Relaxed point defects in TaCu3TeSeS2 (Cm)

Each is one defect in a periodic cell, named by the atoms that it adds and removes. Nearby atoms may have rearranged, and its site needn't be the most stable one. Unless it was free, the lattice is the bulk crystal's, which may come from another functional.

P in place of one S atom (Cu18PS11Se6Ta6Te6, charge -1), loosely relaxed in r2SCAN:
48
Lattice="-0.1684 8.172 5.6379 -0.1684 -8.172 5.6379 11.7634 4.086 -0.0022" pbc="T T T"
Ta 11.762 4.072 0.011
Se 9.735 4.086 1.353
Te 2.147 -0.008 1.564
Te 6.08 4.091 1.572
Cu 7.76 -0.007 2.873
Cu 3.82 4.089 2.886
Cu 11.649 4.144 2.895
S 3.774 -2.205 4.321
S 7.687 -1.876 4.306
S 7.702 1.872 4.305
S 3.776 2.216 4.32
S 11.603 2.194 4.302
S 3.769 5.954 4.319
P 11.622 5.993 4.28
S 7.685 6.295 4.317
Cu 1.776 2.049 5.546
Cu 9.681 6.138 5.521
Cu 1.801 -6.136 5.572
Cu 9.639 -2.056 5.562
Cu 1.791 -2.048 5.577
Cu 5.728 -2.037 5.581
Cu 5.74 2.052 5.567
Cu 9.643 2.053 5.588
Ta 11.589 4.106 5.638
Cu 1.796 6.117 5.575
Cu 5.72 6.132 5.581
Cu 9.631 10.22 5.583
Ta 3.752 -4.081 5.662
Ta 7.685 0.002 5.653
Ta 3.752 4.08 5.669
Ta 7.671 8.164 5.66
Se 1.724 -4.091 7.002
Se 5.653 0.009 6.999
Se 1.731 4.089 7.007
Se 9.55 4.093 7.008
Se 5.638 8.177 7.008
Te 2.006 -0.001 7.219
Te 9.835 -0.014 7.195
Te 5.917 4.091 7.212
Te 9.839 8.163 7.199
Cu 7.591 -0.019 8.514
Cu 3.656 4.107 8.521
Cu 11.486 4.057 8.51
S 7.525 1.864 9.945
S 11.445 5.949 9.943
S 3.604 2.22 9.952
S 11.432 2.19 9.952
Cu 5.562 2.048 11.212

P in place of one S atom (Cu18PS11Se6Ta6Te6, charge +1), loosely relaxed in r2SCAN:
48
Lattice="-0.1684 8.172 5.6379 -0.1684 -8.172 5.6379 11.7634 4.086 -0.0022" pbc="T T T"
Ta 0.015 0.001 0.025
Se 9.778 4.115 1.402
Te 2.202 -0.034 1.537
Te 6.088 4.093 1.559
Cu -0.024 0.043 2.889
Cu 7.764 -0.013 2.882
Cu 3.827 4.085 2.868
S 3.747 -2.219 4.306
S 7.695 -1.881 4.323
S 7.692 1.862 4.313
S 3.814 2.205 4.307
S 11.602 2.222 4.326
S 3.771 5.954 4.303
P 11.56 5.985 4.307
S 7.678 6.305 4.321
Cu 1.798 2.035 5.441
Cu 9.655 6.123 5.532
Cu 1.803 -6.124 5.556
Cu 1.794 -2.046 5.575
Cu 5.711 -2.027 5.56
Cu 9.642 -2.047 5.59
Cu 5.748 2.049 5.597
Cu 9.627 2.053 5.582
Ta 3.767 4.083 5.645
Cu 1.802 6.111 5.551
Cu 5.719 6.147 5.569
Cu 9.637 10.225 5.585
Ta 3.753 -4.086 5.659
Ta 7.681 -0.004 5.665
Ta 11.558 4.09 5.682
Ta 7.661 8.173 5.669
Se 1.718 4.059 6.937
Se 1.724 -4.088 7.001
Se 5.651 0.009 7.009
Se 9.528 4.09 7.028
Se 5.642 8.181 7.017
Te 1.981 -0.005 7.199
Te 9.839 0.002 7.2
Te 5.905 4.089 7.209
Te 9.843 8.147 7.195
Cu 7.59 0 8.527
Cu 3.623 4.076 8.51
Cu 11.478 4.08 8.521
S 7.517 1.878 9.968
S 3.609 2.207 9.958
S 11.434 2.216 9.956
S 11.431 5.959 9.962
Cu 5.555 2.045 11.235

P in place of one S atom (Cu36PS23Se12Ta12Te12, atomic moments summing to 0.8 μB), relaxed in r2SCAN:
96
Lattice="7.5055 0 11.2742 -8.179 0 11.2772 3.7527 -12.258 5.6371" pbc="T T T"
S -0.156 -1.857 4.323
Cu 1.813 -6.127 5.573
Cu -2.123 -2.026 5.589
Cu 1.813 -2.033 5.571
Ta 3.76 -12.246 5.658
Ta 3.759 -4.08 5.656
Se 1.728 -4.082 6.994
Te 1.986 -8.172 7.208
Te -1.936 -4.087 7.201
Cu 3.65 -12.219 8.518
Cu -0.273 -8.16 8.509
Cu 3.65 -4.083 8.511
Cu -0.271 -0.011 8.521
P 3.597 -10.338 9.927
S -0.354 -10.029 9.94
S -0.316 -6.292 9.945
S 3.609 -5.954 9.941
S -4.234 -2.21 9.949
S 3.609 -2.216 9.948
S -0.314 -1.87 9.953
Cu 1.642 -10.243 11.105
Cu 5.527 -10.212 11.132
Cu -2.277 -6.118 11.214
Cu 1.647 -6.134 11.205
Cu 5.566 -6.135 11.205
Cu 1.642 -2.053 11.211
Cu -6.198 -2.039 11.211
Cu -2.279 -2.036 11.212
Cu 5.566 -2.037 11.205
Ta 3.582 -12.242 11.32
Ta -0.342 -8.164 11.293
Ta 7.517 -8.174 11.297
Ta -4.249 -4.078 11.303
Ta 3.595 -4.088 11.297
Ta -0.329 0 11.304
Se 5.481 -8.177 12.622
Se -6.283 -4.082 12.64
Se 1.563 -4.094 12.639
Se 1.536 -12.252 12.66
Se -2.362 -8.156 12.651
Te 5.748 -12.238 12.85
Te 1.824 -8.202 12.798
Te -2.103 -4.077 12.844
Te 5.744 -4.084 12.837
Te 1.819 -0.005 12.844
Cu -0.419 -8.175 14.149
Cu 7.396 -8.173 14.147
Cu -4.359 -4.077 14.154
Cu 3.487 -4.087 14.152
S -4.402 -10.377 15.582
S 3.444 -10.391 15.587
S -0.479 -10.04 15.584
S 7.362 -10.038 15.586
S -0.472 -6.305 15.578
S 7.358 -6.302 15.579
S 3.441 -5.957 15.581
S -4.404 -5.95 15.581
S -4.404 -2.207 15.585
S 3.438 -2.217 15.585
S -0.482 -1.869 15.585
Cu -2.447 -10.201 16.842
Cu 1.478 -10.219 16.845
Cu 5.4 -10.216 16.849
Cu 9.318 -10.212 16.844
Cu -2.445 -6.134 16.84
Cu 1.48 -6.132 16.849
Cu 5.395 -6.136 16.845
Cu 1.473 -2.051 16.847
Cu -2.447 -2.036 16.845
Ta -0.493 -8.171 16.937
Ta 7.347 -8.167 16.935
Ta 3.426 -4.087 16.935
Se 1.389 -12.255 18.279
Se 9.233 -12.256 18.267
Se -2.527 -8.167 18.275
Se 5.312 -8.174 18.273
Se 1.394 -4.091 18.277
Se -2.529 -0.002 18.278
Te -2.278 -12.238 18.483
Te 1.652 -8.176 18.48
Te -2.271 -4.086 18.473
Cu 3.315 -12.256 19.792
Cu -0.602 -8.177 19.79
Cu 3.317 -4.084 19.793
S 3.267 -10.385 21.221
S -0.643 -10.044 21.226
S -0.644 -6.305 21.221
S 3.273 -5.95 21.228
S -0.647 -1.86 21.226
Cu 1.308 -10.218 22.488
Cu 5.209 -10.194 22.496
Cu 1.309 -6.127 22.49
Ta 3.255 -12.256 22.573
Te 5.403 -12.252 24.113
Te 1.481 -8.173 24.122
Cu 3.149 -12.251 25.426
